Relaxed structures from a DFT study of interstitial F in SiGe (F-43m); an ordered alloy

They can include metastable forms, forms that only their symmetry keeps from distorting, and reference structures, such as a clean host or a free molecule. Many lattices were held, and may come from another functional. Learned potentials proposed many of the starting structures, and made any amorphous part.

A supercell with the defect (1 F, 32 Ge and 32 Si atoms, charge -1), relaxed in r2SCAN:
65
Lattice="-0.0001 0 -11.0936 11.0935 0 0.0001 0 -11.0935 0" pbc="T T T"
Ge 2.775 -8.329 -11.092
Ge 0.007 -5.555 -11.076
Ge 8.33 -2.775 -11.092
Ge 5.555 -0.007 -11.076
Ge 11.078 -11.078 -10.991
Si 1.394 -9.697 -9.667
Si 6.937 -9.703 -9.701
Si 4.157 -6.926 -9.71
Si 9.703 -6.936 -9.701
Si 6.926 -4.157 -9.71
Si 1.402 -4.121 -9.746
Si 4.121 -1.402 -9.746
Si 9.697 -1.394 -9.667
Ge 0 -8.312 -8.305
Ge 5.547 -8.318 -8.32
Ge 2.762 -5.524 -8.342
Ge 8.319 -5.547 -8.32
Ge 0.007 -2.791 -8.311
Ge 5.524 -2.762 -8.342
Ge 2.791 -0.007 -8.311
Ge 8.312 0.001 -8.305
Si 4.166 -9.703 -6.93
Si 9.716 -9.716 -6.926
Si 1.392 -6.918 -6.949
Si 6.938 -6.938 -6.929
Si 4.157 -4.157 -6.94
Si 9.703 -4.165 -6.93
Si 1.388 -1.388 -6.935
Si 6.918 -1.392 -6.949
Ge 2.774 -8.305 -5.561
Ge 0 -5.562 -5.555
Ge 8.306 -2.774 -5.561
Ge 5.562 0.001 -5.555
Ge 8.329 -8.328 -5.538
Ge 5.547 -5.547 -5.548
Ge 2.775 -2.775 -5.537
Ge 0.01 -0.01 -5.542
Si 1.426 -9.703 -4.164
Si 6.941 -9.716 -4.15
Si 4.166 -6.936 -4.164
Si 9.716 -6.941 -4.15
Si 1.394 -4.2 -4.17
Si 6.937 -4.165 -4.164
Si 4.2 -1.394 -4.17
Si 9.703 -1.425 -4.164
Ge 2.876 -11.078 -2.789
Ge 0.01 -8.324 -2.763
Ge 5.562 -8.312 -2.774
Ge 2.791 -5.555 -2.766
Ge 8.312 -5.562 -2.774
Ge 11.078 -2.876 -2.789
Ge 5.555 -2.791 -2.766
Ge 8.325 -0.01 -2.763
F 0.163 -0.163 -2.612
Si 1.211 -1.212 -1.562
Si 4.2 -9.697 -1.379
Si 1.388 -6.931 -1.385
Si 6.918 -6.918 -1.381
Si 9.697 -4.2 -1.379
Si 4.121 -4.121 -1.372
Si 6.931 -1.388 -1.385
Si 9.703 -9.703 -1.347
Ge 2.667 -2.666 -0.107
Ge 8.306 -8.305 0.001
Ge 5.524 -5.524 -0.011

A supercell with the defect (1 F, 32 Ge and 32 Si atoms, charge -1), relaxed in PBEsol:
65
Lattice="-0.0001 0 -11.0936 11.0935 0 0.0001 0 -11.0935 0" pbc="T T T"
Ge 0.009 -5.552 -11.073
Ge 5.552 -0.009 -11.073
Ge 11.078 -11.078 -11.002
Si 1.398 -9.701 -9.67
Si 6.939 -9.702 -9.705
Si 4.159 -6.932 -9.708
Si 9.702 -6.939 -9.705
Si 6.932 -4.159 -9.708
Si 1.41 -4.127 -9.74
Si 4.127 -1.41 -9.74
Si 9.701 -1.398 -9.67
Ge -0.001 -8.312 -8.311
Ge 5.548 -8.323 -8.319
Ge 2.767 -5.531 -8.336
Ge 8.323 -5.547 -8.319
Ge 0.009 -2.793 -8.314
Ge 5.531 -2.767 -8.336
Ge 2.793 -0.009 -8.314
Ge 8.312 0.001 -8.311
Si 4.162 -9.702 -6.928
Si 9.714 -9.714 -6.932
Si 1.391 -6.922 -6.945
Si 6.937 -6.937 -6.93
Si 4.159 -4.159 -6.935
Si 9.702 -4.162 -6.928
Si 1.388 -1.388 -6.938
Si 6.922 -1.391 -6.945
Ge 2.763 -8.313 -5.554
Ge 0 -5.556 -5.555
Ge 8.313 -2.763 -5.554
Ge 0.006 -0.006 -5.552
Ge 5.556 0.001 -5.555
Ge 8.326 -8.326 -5.541
Ge 5.548 -5.547 -5.544
Ge 2.773 -2.773 -5.538
Si 1.409 -9.712 -4.155
Si 6.935 -9.714 -4.153
Si 4.162 -6.939 -4.164
Si 9.714 -6.934 -4.153
Si 1.398 -4.197 -4.166
Si 6.939 -4.162 -4.164
Si 4.197 -1.398 -4.166
Si 9.712 -1.409 -4.155
Ge 2.865 -11.078 -2.788
Ge 0.006 -8.314 -2.767
Ge 5.556 -8.312 -2.774
Ge 2.794 -5.552 -2.764
Ge 8.312 -5.556 -2.774
Ge 11.078 -2.865 -2.788
Ge 5.553 -2.793 -2.764
Ge 8.315 -0.006 -2.767
F 0.126 -0.127 -2.647
Si 1.23 -1.231 -1.543
Si 4.197 -9.701 -1.376
Si 9.712 -9.712 -1.364
Si 1.388 -6.929 -1.385
Si 6.922 -6.922 -1.382
Si 9.701 -4.197 -1.375
Si 4.127 -4.127 -1.363
Si 6.929 -1.388 -1.385
Ge 2.672 -2.672 -0.101
Ge 2.773 -8.328 0
Ge 8.313 -8.312 -0.01
Ge 5.531 -5.531 -0.006
Ge 8.328 -2.773 0

A supercell with the defect (1 F, 32 Ge and 32 Si atoms, charge -1), relaxed in RPBE:
65
Lattice="-0.0001 0 -11.0936 11.0935 0 0.0001 0 -11.0935 0" pbc="T T T"
Ge 0.007 -5.552 -11.074
Ge 5.552 -0.007 -11.074
Ge 11.081 -11.081 -11.006
Si 1.397 -9.701 -9.671
Si 6.938 -9.701 -9.705
Si 4.158 -6.932 -9.708
Si 9.701 -6.938 -9.705
Si 6.932 -4.158 -9.708
Si 1.407 -4.131 -9.735
Si 4.131 -1.407 -9.735
Si 9.701 -1.397 -9.671
Ge -0.001 -8.311 -8.312
Ge 5.547 -8.322 -8.32
Ge 2.768 -5.532 -8.335
Ge 8.322 -5.547 -8.32
Ge 0.007 -2.792 -8.315
Ge 5.532 -2.768 -8.335
Ge 2.792 -0.008 -8.315
Ge 8.311 0.001 -8.312
Si 4.161 -9.702 -6.928
Si 9.712 -9.712 -6.935
Si 1.391 -6.923 -6.944
Si 6.936 -6.936 -6.931
Si 4.158 -4.158 -6.935
Si 9.701 -4.161 -6.928
Si 1.388 -1.388 -6.94
Si 6.923 -1.391 -6.944
Ge 2.764 -8.314 -5.553
Ge 11.092 -5.555 -5.556
Ge 8.314 -2.764 -5.553
Ge 0.005 -0.005 -5.557
Ge 5.555 0.001 -5.556
Ge 8.325 -8.326 -5.541
Ge 5.547 -5.547 -5.545
Ge 2.772 -2.772 -5.539
Si 1.407 -9.711 -4.155
Si 6.932 -9.713 -4.154
Si 4.162 -6.938 -4.165
Si 9.712 -6.932 -4.154
Si 1.397 -4.196 -4.166
Si 6.938 -4.161 -4.165
Si 4.195 -1.397 -4.166
Si 9.712 -1.407 -4.155
Ge 2.861 -11.081 -2.786
Ge 0.005 -8.31 -2.769
Ge 5.555 -8.311 -2.774
Ge 2.792 -5.552 -2.766
Ge 8.311 -5.555 -2.774
Ge 11.081 -2.861 -2.786
Ge 5.552 -2.792 -2.766
Ge 8.31 -0.005 -2.768
F 0.115 -0.112 -2.661
Si 1.258 -1.258 -1.516
Si 4.195 -9.701 -1.376
Si 9.712 -9.712 -1.366
Si 1.388 -6.927 -1.386
Si 6.923 -6.923 -1.382
Si 9.701 -4.195 -1.376
Si 4.131 -4.131 -1.366
Si 6.927 -1.388 -1.386
Ge 2.687 -2.686 -0.087
Ge 2.772 -8.328 -0.001
Ge 8.314 -8.314 -0.009
Ge 5.532 -5.532 -0.006
Ge 8.328 -2.772 -0.001
